Li2CaAg2As2 (R-3m)

The starting structure is a guess, made by putting other elements into another crystal's structure, and relaxing or resizing it with learned potentials.

Our DFT code relaxed the cell in r2SCAN, with our DFT code's soft PAW datasets, plane waves to 500 eV, Gaussian smearing of 0.1 eV. A copy was also relaxed with PBEsol (our DFT code) and the machine-learned potential PET-OMAD-S.

Computing times, on virtual CPUs of a shared AMD EPYC server
Method | k-points | One run
r2SCAN (our DFT code) | 9×9×9 | 56 s on 1 CPU
r2SCAN (VASP) | 9×9×9 | not given
PBEsol (our DFT code) | 9×9×9 | 29 s on 1 CPU
r2SCAN-L (VASP) | 9×9×9 | not given
r2SCAN (our DFT code, second run) | 9×9×9 | 33 s on 1 CPU
HSE06 (our DFT code) | 9×9×9 | 44 s on 12 CPUs
PET-OMAD-S | n/a | under 1 s on 1 CPU
One run is the wall time to compute the 7-atom cell from scratch, at fixed geometry with those k-points, plus any analysis of its bands, orbitals and charges, which differs between methods.

The density of states is a broadened average over interpolated bands, and can be 20% or more from the value at the Fermi level itself.

{"space_group": "R-3m (No. 166, hexagonal axes)", "abc_angstrom": [4.447, 4.447, 23.051], "angles": [90, 90, 120], "sites": [["Li", "6c", 0, 0, 0.1397], ["Ca", "3a", 0, 0, 0], ["As", "6c", 0, 0, 0.2534], ["Ag", "6c", 0, 0, 0.4315]]}

At 0 K, PBEsol finds no imaginary vibration at the zone centre.

Property | r2SCAN | PBEsol | PET-OMAD-S
Formation energy (eV/atom) | −0.706 | −0.631 | −0.628
Volume per atom (Å³) | 18.80 | 18.12 | 18.18
Bulk modulus (GPa) | n/a | 57 | 54
Density of states at E_F (states/eV per atom) | 0.07 | 0.14 | n/a
Shear modulus (GPa) | n/a | 31 | 27
Debye temperature from elasticity (K) | n/a | 301 | 282
Highest phonon at Γ (cm⁻¹) | n/a | 369 | 366

It has no band gap in r2SCAN.